Relaxed structures: Pbcn Rh2S3(001) on P42/mnm MnF2(100)

1 cell of Rh2S3(001) on 3 of MnF2(100), with [010] along [01-1]; the film is strained by −1.2% and −5.0% in the plane and +2.6% along its normal. The learned potential PET-MAD placed the film on the substrate, for up to three pairs of terminations. DFT then relaxed up to 6 Å on each side of the interface, with the rest of the substrate held and the rest of the film rigid, and the same atoms of each slab alone.

The interface (48 F, 24 Mn, 32 Rh and 48 S atoms), relaxed in r2SCAN+rVV10:
152
Lattice="3.2897 4.8354 0 -6.5793 4.8354 0 0 0 57.6" pbc="T T F"
F 0 1.47 6.687
F -3.29 6.305 6.687
F 0 6.305 6.687
Mn -1.645 2.418 7.635
Mn 1.645 2.418 7.635
Mn -1.645 7.253 7.635
F -3.29 3.366 8.583
F 0 3.366 8.583
F -3.29 8.201 8.583
F -4.935 5.784 9.104
F -1.645 5.784 9.104
F 1.645 5.784 9.104
Mn 0 0 10.053
Mn -3.29 4.835 10.053
Mn 0 4.835 10.053
F -4.935 3.887 11.001
F -1.645 3.887 11.001
F 1.645 3.887 11.001
F 0 1.47 11.522
F -3.29 6.305 11.522
F 0 6.305 11.522
Mn -1.645 2.418 12.47
Mn 1.645 2.418 12.47
Mn -1.645 7.253 12.47
F -3.29 3.366 13.418
F 0 3.366 13.418
F -3.29 8.201 13.418
F -4.935 5.784 13.94
F -1.645 5.784 13.94
F 1.645 5.784 13.94
Mn 0 0 14.888
Mn -3.29 4.835 14.888
Mn 0 4.835 14.888
F -4.935 3.887 15.836
F -1.645 3.887 15.836
F 1.645 3.887 15.836
F 0 1.47 16.358
F -3.29 6.305 16.358
F 0 6.305 16.358
Mn -1.645 2.418 17.306
Mn 1.645 2.418 17.306
Mn -1.645 7.253 17.306
F -3.29 3.366 18.254
F 0 3.366 18.254
F -3.29 8.201 18.254
F -4.935 5.784 18.775
F -1.645 5.784 18.775
F 1.645 5.784 18.775
Mn 0 0 19.723
Mn -3.29 4.835 19.723
Mn 0 4.835 19.723
F -4.932 3.883 20.687
F -1.647 3.886 20.679
F 1.643 3.876 20.651
F 0.005 1.451 21.207
F -3.292 6.32 21.162
F -0.002 6.317 21.167
Mn -1.637 2.406 22.137
Mn 1.644 2.415 22.128
Mn -1.659 7.209 22.145
F -3.297 3.273 23.117
F 0.015 3.389 23.061
F -3.315 8.225 23.05
F -4.794 5.659 23.501
F 1.594 5.698 23.526
F -1.677 5.715 23.592
Mn -6.511 4.87 24.462
Mn -3.287 4.693 24.56
Mn 0.023 4.815 24.62
F -1.606 3.915 25.495
F -1.989 8.472 25.494
F 1.812 4.279 25.712
S 0.141 1.948 25.891
S -0.304 6.436 26.727
S -3.405 5.22 26.898
Rh 1.9 5.761 27.419
Rh -4.758 6.989 27.505
Rh -4.728 3.539 27.729
Rh -1.32 4.619 27.761
S 0.789 3.976 28.37
S -5.994 5.31 28.365
S -1.622 2.497 29.002
S -3.198 7.35 29.095
S -4.067 3.861 29.942
S -1.152 5.322 29.937
Rh 0.063 3.421 30.509
Rh -2.95 9.282 30.526
Rh -3.205 5.821 30.841
Rh 0.318 6.834 30.826
S 1.544 4.927 31.42
S -5.397 6.403 31.412
S -2.941 7.766 32.245
S -1.296 2.935 32.27
S -3.417 4.913 33.097
S -0.483 6.366 33.119
Rh 1.72 5.786 33.646
Rh -4.65 6.836 33.636
Rh -1.357 4.436 34.024
Rh -1.571 8.219 34.033
S 0.844 3.853 34.55
S -6.092 5.307 34.571
S -1.635 2.451 35.397
S -3.276 7.287 35.423
S -4.092 3.853 36.273
S -1.156 5.306 36.25
Rh 0.076 3.382 36.789
Rh -3.002 9.269 36.798
Rh -3.213 5.785 37.176
Rh 0.284 6.833 37.185
S 1.519 4.914 37.725
S -5.415 6.367 37.699
S -1.296 2.935 38.576
S -2.941 7.766 38.55
S -3.417 4.913 39.403
S -0.483 6.366 39.425
Rh -4.65 6.836 39.942
Rh 1.72 5.786 39.951
Rh -1.357 4.436 40.33
Rh -1.571 8.219 40.339
S 0.844 3.853 40.856
S -6.092 5.307 40.876
S -1.635 2.451 41.703
S -3.276 7.287 41.729
S -4.092 3.853 42.579
S -1.156 5.306 42.556
Rh 0.076 3.382 43.095
Rh -3.002 9.269 43.104
Rh -3.213 5.785 43.482
Rh 0.284 6.833 43.491
S 1.519 4.914 44.03
S -5.415 6.367 44.004
S -1.296 2.935 44.882
S -2.941 7.766 44.856
S -3.387 4.93 45.693
S -0.465 6.381 45.722
Rh 1.734 5.805 46.265
Rh -4.634 6.83 46.25
Rh -1.327 4.434 46.617
Rh -1.552 8.245 46.598
S 0.861 3.856 47.121
S -6.091 5.315 47.174
S -3.245 7.344 47.994
S -1.541 2.439 48.055
S -4.02 3.984 48.744
S -1.07 5.307 48.823
Rh 0.198 3.417 49.321
Rh -2.881 9.32 49.389
Rh -3.083 5.884 49.666
Rh 0.213 6.977 49.659
S 1.557 4.993 50.31
S -5.309 6.431 50.278
S -1.963 7.459 50.965

The strained slab of Pbcn Rh2S3(001) alone (32 Rh and 48 S atoms), relaxed in r2SCAN+rVV10:
80
Lattice="3.2897 4.8354 0 -6.5793 4.8354 0 0 0 38.4" pbc="T T F"
S -0.348 2.612 6.762
S -3.41 4.931 7.387
S -0.391 6.357 7.423
Rh 1.853 5.813 8.058
Rh -4.732 6.914 8.093
Rh -1.239 4.427 8.346
Rh -1.453 8.188 8.429
S -6.003 5.261 8.921
S 0.891 3.924 9.008
S -1.618 2.439 9.725
S -3.199 7.212 9.69
S -4.088 3.808 10.606
S -1.164 5.265 10.566
Rh -2.974 9.225 11.138
Rh 0.078 3.356 11.151
Rh -3.215 5.76 11.481
Rh 0.301 6.781 11.489
S -5.409 6.338 12.034
S 1.535 4.88 12.064
S -1.309 2.889 12.908
S -2.954 7.72 12.882
S -3.43 4.867 13.735
S -0.496 6.32 13.757
Rh 1.707 5.739 14.283
Rh -4.662 6.789 14.274
Rh -1.369 4.389 14.662
Rh -1.584 8.173 14.671
S 0.831 3.807 15.188
S -6.105 5.26 15.208
S -1.647 2.404 16.035
S -3.289 7.24 16.061
S -4.104 3.806 16.911
S -1.169 5.259 16.888
Rh 0.063 3.335 17.427
Rh -3.015 9.222 17.436
Rh -3.226 5.738 17.814
Rh 0.271 6.786 17.823
S -5.428 6.32 18.336
S 1.507 4.867 18.362
S -1.309 2.889 19.214
S -2.954 7.72 19.188
S -3.43 4.867 20.041
S -0.496 6.32 20.063
Rh 1.707 5.739 20.589
Rh -4.662 6.789 20.579
Rh -1.369 4.389 20.968
Rh -1.584 8.173 20.976
S 0.831 3.807 21.494
S -6.105 5.26 21.514
S -1.647 2.404 22.34
S -3.289 7.24 22.367
S -4.104 3.806 23.217
S -1.169 5.259 23.194
Rh 0.063 3.335 23.733
Rh -3.015 9.222 23.742
Rh -3.226 5.738 24.12
Rh 0.271 6.786 24.128
S -5.428 6.32 24.642
S 1.507 4.867 24.668
S -1.309 2.889 25.519
S -2.954 7.72 25.494
S -3.399 4.883 26.33
S -0.478 6.335 26.36
Rh 1.721 5.758 26.902
Rh -4.646 6.783 26.888
Rh -1.565 8.199 27.236
Rh -1.339 4.387 27.255
S 0.849 3.809 27.759
S -6.103 5.269 27.812
S -3.258 7.298 28.631
S -1.554 2.393 28.693
S -4.033 3.938 29.382
S -1.082 5.26 29.461
Rh 0.185 3.37 29.958
Rh -2.894 9.273 30.027
Rh -3.096 5.837 30.303
Rh 0.201 6.93 30.296
S 1.544 4.946 30.948
S -5.322 6.384 30.915
S -1.976 7.412 31.603
